Relaxed structures: Pm-3m BaSnO3(100) on P4/nmm PrOBr(001)

1 cell of BaSnO3(100) on 1 of PrOBr(001), with [001] along [100]; the film is strained by −0.5% and −0.5% in the plane and +0.5% along its normal. The learned potential PET-MAD placed the film on the substrate, for up to three pairs of terminations. DFT then relaxed up to 6 Å on each side of the interface, with the rest of the substrate held and the rest of the film rigid, and the same atoms of each slab alone.

The interface (5 Ba, 6 Br, 21 O, 6 Pr and 5 Sn atoms), relaxed in r2SCAN+rVV10:
43
Lattice="4.1023 0 0 0 4.1023 0 0 0 56" pbc="T T F"
Br 2.051 0.002 7.15
Pr 0.004 2.05 8.753
O 0.007 0.002 9.968
O 2.056 2.052 9.966
Pr 2.051 0.002 11.186
Br 0 2.051 12.695
Br 2.051 0 14.707
Pr 0 2.051 16.199
O 0 0 17.385
O 2.051 2.051 17.385
Pr 2.051 0 18.57
Br 0 2.051 20.062
Br 2.051 0 22.074
Pr 0.002 2.052 23.562
O 0.002 0.001 24.753
O 2.053 2.052 24.753
Pr 2.053 0.001 25.943
Br 0.003 2.054 27.414
O 0.005 0.014 30.256
Sn 0.005 2.066 30.32
O 2.056 2.067 30.256
Ba 2.057 0.015 32.282
O 0.005 2.066 32.341
O 0.006 0.015 34.395
Sn 0.006 2.066 34.404
O 2.057 2.067 34.395
Ba 2.057 0.015 36.463
O 0.006 2.066 36.463
O 0.006 0.015 38.535
Sn 0.006 2.066 38.535
O 2.057 2.066 38.535
Ba 2.057 0.015 40.607
O 0.006 2.066 40.607
O 0.006 0.015 42.68
Sn 0.006 2.066 42.68
O 2.057 2.066 42.68
Ba 2.054 0.013 44.721
O 0.005 2.067 44.748
O 0.006 0.013 46.804
Sn 0.005 2.065 46.825
O 2.056 2.064 46.804
Ba 2.057 0.013 48.755
O 0.002 2.064 48.87

The strained slab of Pm-3m BaSnO3(100) alone (5 Ba, 15 O and 5 Sn atoms), relaxed in r2SCAN+rVV10:
25
Lattice="4.1023 0 0 0 4.1023 0 0 0 32" pbc="T T F"
O 0.008 0.017 6.714
Sn 0.008 2.068 6.735
O 2.059 2.068 6.714
Ba 2.059 0.017 8.716
O 0.008 2.069 8.759
O 0.008 0.018 10.82
Sn 0.008 2.069 10.829
O 2.059 2.069 10.82
Ba 2.059 0.018 12.889
O 0.008 2.069 12.889
O 0.008 0.018 14.961
Sn 0.008 2.069 14.961
O 2.059 2.069 14.961
Ba 2.059 0.018 17.034
O 0.008 2.069 17.034
O 0.008 0.018 19.106
Sn 0.008 2.069 19.106
O 2.059 2.069 19.106
Ba 2.057 0.016 21.147
O 0.007 2.07 21.174
O 0.008 0.016 23.23
O 2.058 2.068 23.23
Sn 0.008 2.068 23.252
Ba 2.059 0.016 25.181
O 0.004 2.067 25.297

The interface (5 Ba, 6 Br, 21 O, 6 Pr and 5 Sn atoms), relaxed in r2SCAN+rVV10:
43
Lattice="4.1023 0 0 0 4.1023 0 0 0 56" pbc="T T F"
Br 2.051 0.002 6.899
Pr 0.004 2.05 8.503
O 0.007 0.002 9.718
O 2.056 2.052 9.716
Pr 2.051 0.002 10.936
Br 0 2.051 12.445
Br 2.051 0 14.457
Pr 0 2.051 15.949
O 0 0 17.134
O 2.051 2.051 17.134
Pr 2.051 0 18.32
Br 0 2.051 19.812
Br 2.051 0 21.824
Pr 0.001 2.049 23.322
O 2.052 2.049 24.509
O 0.001 4.1 24.509
Pr 2.052 4.1 25.698
Br 0.001 2.049 27.233
O 2.08 3.96 30.498
Ba 0.029 1.905 30.651
Sn 2.08 3.958 32.548
O 2.08 1.907 32.581
O 0.029 3.957 32.581
O 2.08 3.958 34.631
Ba 0.029 1.907 34.654
O 2.08 1.907 36.697
O 0.029 3.958 36.697
Sn 2.08 3.958 36.697
Ba 0.029 1.907 38.769
O 2.08 3.958 38.769
O 2.08 1.907 40.841
O 0.029 3.958 40.841
Sn 2.08 3.958 40.841
Ba 0.029 1.907 42.914
O 2.08 3.958 42.914
O 2.083 1.904 44.978
O 0.028 3.958 44.979
Sn 2.078 3.954 44.976
O 2.08 3.957 47.047
Ba 0.027 1.903 47.096
O 2.083 1.905 49.105
O 0.027 3.955 49.105
Sn 2.078 3.957 49.081

The strained slab of Pm-3m BaSnO3(100) alone (5 Ba, 15 O and 5 Sn atoms), relaxed in r2SCAN+rVV10:
25
Lattice="4.1023 0 0 0 4.1023 0 0 0 32" pbc="T T F"
O 2.082 3.953 6.701
Ba 0.031 1.901 6.824
Sn 2.082 3.953 8.742
O 2.082 1.901 8.771
O 0.031 3.952 8.771
Ba 0.031 1.902 10.845
O 2.082 3.953 10.826
O 2.082 1.902 12.891
O 0.031 3.953 12.891
Sn 2.082 3.953 12.891
Ba 0.031 1.902 14.963
O 2.082 3.953 14.963
O 2.082 1.902 17.036
O 0.031 3.953 17.036
Sn 2.082 3.953 17.036
Ba 0.031 1.902 19.108
O 2.082 3.953 19.108
O 2.085 1.9 21.173
O 0.03 3.953 21.174
Sn 2.08 3.95 21.171
O 2.082 3.952 23.241
Ba 0.029 1.899 23.29
O 2.085 1.901 25.3
O 0.029 3.951 25.299
Sn 2.08 3.953 25.275
